Relaxed structures: Fm-3m Mg2Si(110) on Fm-3m RbI(110)

4 cells of Mg2Si(110) on 3 of RbI(110), with [1-10] along [1-1-2]; the film is strained by +0.2% and +0.2% in the plane and +0.0% along its normal. The learned potential PET-MAD placed the film on the substrate, for up to three pairs of terminations. DFT then relaxed up to 6 Å on each side of the interface, with the rest of the substrate held and the rest of the film rigid, and the same atoms of each slab alone.

The interface (21 I, 80 Mg, 21 Rb and 40 Si atoms), relaxed in r2SCAN+rVV10:
162
Lattice="5.1726 7.3152 0 -10.3452 7.3152 0 0 0 51.84" pbc="T T F"
I -5.172 3.662 6.582
I 0.001 3.662 6.582
I -5.172 10.977 6.582
Rb 0.002 0 6.657
Rb -5.171 7.315 6.657
Rb 0.002 7.315 6.657
Rb -2.583 3.661 9.107
Rb 2.589 3.661 9.107
I -7.76 7.319 9.097
I -2.588 7.319 9.097
I 2.585 7.319 9.097
Rb -2.583 10.976 9.107
Rb 0 0 11.728
I -5.173 3.658 11.728
I 0 3.658 11.728
Rb -5.173 7.315 11.728
Rb 0 7.315 11.728
I -5.173 10.973 11.728
Rb -2.586 3.658 14.315
Rb 2.586 3.658 14.315
I -7.759 7.315 14.315
I -2.586 7.315 14.315
I 2.586 7.315 14.315
Rb -2.586 10.973 14.315
Rb 0 0 16.901
I -5.173 3.658 16.901
I 0 3.658 16.901
Rb -5.173 7.315 16.901
Rb 0 7.315 16.901
I -5.173 10.973 16.901
I -7.841 7.324 19.389
I -2.565 7.373 19.376
Rb -2.397 10.992 19.439
I 2.578 7.155 19.509
Rb 2.325 3.567 19.57
Rb -2.436 3.694 19.624
I -4.94 4.476 21.887
Rb -0.043 8.112 21.948
Rb -5.062 13.56 21.9
Rb -5.594 7.799 22.113
I -0.471 2.402 22.616
I -3.117 10.001 22.825
Mg -4.454 4.726 25.04
Mg 0.683 1.244 25.146
Mg -2.006 3.099 25.118
Si -1.956 5.811 25.085
Si -7.092 9.43 25.101
Mg -1.878 8.502 25.213
Si 0.681 9.357 25.185
Mg -4.598 10.457 25.233
Si -4.594 13.156 25.21
Mg 3.306 4.78 25.345
Mg 0.5 6.743 25.412
Mg -7.322 6.791 25.401
Si -0.656 2.145 27.343
Si -5.808 5.746 27.299
Mg -3.217 6.673 27.329
Mg 1.941 2.978 27.393
Mg -0.718 4.852 27.384
Si 1.932 5.742 27.414
Mg 4.531 6.736 27.419
Mg -5.796 8.537 27.376
Mg 1.948 8.539 27.404
Si -3.23 9.443 27.364
Mg -0.608 10.31 27.371
Mg -3.266 12.164 27.424
Mg 0.648 1.208 29.631
Mg -1.949 3.041 29.63
Mg 3.243 4.834 29.638
Mg -4.525 4.851 29.619
Si -1.961 5.78 29.646
Mg -7.119 6.687 29.618
Mg 0.619 6.688 29.637
Mg -1.944 8.514 29.619
Si -7.107 9.414 29.644
Mg -4.529 10.341 29.633
Si 0.644 9.429 29.659
Si -4.531 13.092 29.658
Si -0.651 2.113 31.868
Mg 1.935 3.027 31.868
Mg -0.651 4.856 31.868
Si -5.824 5.771 31.868
Si 1.935 5.771 31.868
Mg -3.238 6.685 31.868
Mg 4.521 6.685 31.868
Mg -5.824 8.514 31.868
Mg 1.935 8.514 31.868
Si -3.238 9.428 31.868
Mg -0.651 10.343 31.868
Mg -3.238 12.171 31.868
Mg 0.642 1.199 34.103
Mg -1.945 3.027 34.103
Mg -4.531 4.856 34.103
Mg 3.228 4.856 34.103
Si -1.945 5.771 34.103
Mg -7.117 6.685 34.103
Mg 0.642 6.685 34.103
Mg -1.945 8.514 34.103
Si -7.117 9.428 34.103
Si 0.642 9.428 34.103
Mg -4.531 10.343 34.103
Si -4.531 13.086 34.103
Si -0.651 2.113 36.337
Mg 1.935 3.027 36.337
Mg -0.651 4.856 36.337
Si -5.824 5.771 36.337
Si 1.935 5.771 36.337
Mg -3.238 6.685 36.337
Mg 4.521 6.685 36.337
Mg -5.824 8.514 36.337
Mg 1.935 8.514 36.337
Si -3.238 9.428 36.337
Mg -0.651 10.343 36.337
Mg -3.238 12.171 36.337
Mg 0.642 1.199 38.572
Mg -1.945 3.027 38.572
Mg -4.531 4.856 38.572
Mg 3.228 4.856 38.572
Si -1.945 5.771 38.572
Mg -7.117 6.685 38.572
Mg 0.642 6.685 38.572
Mg -1.945 8.514 38.572
Si -7.117 9.428 38.572
Si 0.642 9.428 38.572
Mg -4.531 10.343 38.572
Si -4.531 13.086 38.572
Si -0.651 2.113 40.806
Mg 1.935 3.027 40.806
Mg -0.651 4.856 40.806
Si -5.824 5.771 40.806
Si 1.935 5.771 40.806
Mg -3.238 6.685 40.806
Mg 4.521 6.685 40.806
Mg -5.824 8.514 40.806
Mg 1.935 8.514 40.806
Si -3.238 9.428 40.806
Mg -0.651 10.343 40.806
Mg -3.238 12.171 40.806
Mg 0.622 1.212 43.056
Mg -1.924 3.012 43.056
Mg -4.55 4.87 43.056
Mg 3.208 4.87 43.056
Si -1.944 5.77 43.077
Mg -7.097 6.669 43.056
Mg 0.662 6.669 43.056
Mg -1.964 8.527 43.056
Si -7.117 9.428 43.077
Si 0.642 9.428 43.077
Mg -4.511 10.327 43.056
Si -4.531 13.085 43.077
Mg 1.826 3.097 45.172
Mg -0.547 4.781 45.173
Mg -3.346 6.755 45.172
Mg 4.413 6.755 45.172
Mg -5.72 8.438 45.173
Mg 2.039 8.438 45.173
Mg -0.76 10.412 45.172
Mg -3.133 12.096 45.173
Si -0.657 2.108 45.289
Si -5.83 5.766 45.289
Si 1.929 5.766 45.289
Si -3.243 9.424 45.289

The strained slab of Fm-3m Mg2Si(110) alone (80 Mg and 40 Si atoms), relaxed in r2SCAN+rVV10:
120
Lattice="5.1726 7.3152 0 -10.3452 7.3152 0 0 0 33.6" pbc="T T F"
Si -1.948 5.754 6.742
Si -7.122 9.412 6.742
Si 0.638 9.412 6.743
Si -4.534 13.07 6.742
Mg 0.747 1.109 6.86
Mg -2.053 3.084 6.861
Mg -4.425 4.767 6.861
Mg 3.334 4.767 6.861
Mg -7.226 6.743 6.863
Mg 0.533 6.742 6.862
Mg -1.84 8.424 6.861
Mg -4.64 10.4 6.86
Si -0.652 2.097 8.953
Mg 1.956 2.996 8.978
Mg -0.673 4.855 8.978
Si -5.825 5.756 8.953
Si 1.934 5.755 8.953
Mg -3.216 6.654 8.979
Mg 4.543 6.654 8.979
Mg -5.846 8.514 8.979
Mg 1.913 8.514 8.979
Si -3.238 9.412 8.953
Mg -0.63 10.312 8.979
Mg -3.26 12.171 8.979
Mg 0.652 1.177 11.213
Mg -1.954 3.018 11.212
Mg -4.521 4.835 11.213
Mg 3.238 4.835 11.213
Si -1.946 5.756 11.243
Mg -7.127 6.676 11.212
Mg 0.632 6.676 11.213
Mg -1.934 8.492 11.214
Si -7.118 9.414 11.243
Si 0.64 9.414 11.243
Mg -4.541 10.334 11.213
Si -4.532 13.071 11.243
Si -0.653 2.1 13.437
Mg 1.933 3.014 13.437
Mg -0.653 4.843 13.437
Si -5.825 5.757 13.437
Si 1.934 5.757 13.437
Mg -3.239 6.672 13.437
Mg 4.52 6.672 13.437
Mg -5.825 8.5 13.437
Mg 1.934 8.5 13.437
Si -3.239 9.415 13.437
Mg -0.653 10.329 13.437
Mg -3.239 12.158 13.437
Mg 0.64 1.185 15.672
Mg -1.946 3.014 15.672
Mg -4.532 4.843 15.672
Mg 3.227 4.843 15.672
Si -1.946 5.757 15.672
Mg -7.119 6.672 15.672
Mg 0.64 6.672 15.672
Mg -1.946 8.5 15.672
Si -7.119 9.415 15.672
Si 0.64 9.415 15.672
Mg -4.532 10.329 15.672
Si -4.532 13.072 15.672
Si -0.653 2.1 17.906
Mg 1.933 3.014 17.906
Mg -0.653 4.843 17.906
Si -5.825 5.757 17.906
Si 1.934 5.757 17.906
Mg -3.239 6.672 17.906
Mg 4.52 6.672 17.906
Mg -5.825 8.5 17.906
Mg 1.934 8.5 17.906
Si -3.239 9.415 17.906
Mg -0.653 10.329 17.906
Mg -3.239 12.158 17.906
Mg 0.64 1.185 20.141
Mg -1.946 3.014 20.141
Mg -4.532 4.843 20.141
Mg 3.227 4.843 20.141
Si -1.946 5.757 20.141
Mg -7.119 6.672 20.141
Mg 0.64 6.672 20.141
Mg -1.946 8.5 20.141
Si -7.119 9.415 20.141
Si 0.64 9.415 20.141
Mg -4.532 10.329 20.141
Si -4.532 13.072 20.141
Si -0.653 2.1 22.375
Mg 1.933 3.014 22.375
Mg -0.653 4.843 22.375
Si -5.825 5.757 22.375
Si 1.934 5.757 22.375
Mg -3.239 6.672 22.375
Mg 4.52 6.672 22.375
Mg -5.825 8.5 22.375
Mg 1.934 8.5 22.375
Si -3.239 9.415 22.375
Mg -0.653 10.329 22.375
Mg -3.239 12.158 22.375
Mg 0.621 1.199 24.625
Mg -1.926 2.998 24.625
Mg -4.552 4.856 24.625
Mg 3.207 4.856 24.625
Si -1.946 5.756 24.646
Mg -7.098 6.656 24.625
Mg 0.66 6.656 24.625
Mg -1.965 8.514 24.625
Si -7.118 9.414 24.646
Si 0.641 9.414 24.646
Mg -4.512 10.314 24.625
Si -4.532 13.072 24.646
Mg 1.825 3.084 26.741
Mg -0.548 4.767 26.742
Mg -3.348 6.742 26.741
Mg 4.411 6.742 26.741
Mg -5.721 8.425 26.742
Mg 2.038 8.425 26.742
Mg -0.761 10.399 26.741
Mg -3.135 12.082 26.742
Si -0.659 2.095 26.858
Si -5.831 5.753 26.858
Si 1.928 5.753 26.858
Si -3.245 9.41 26.858
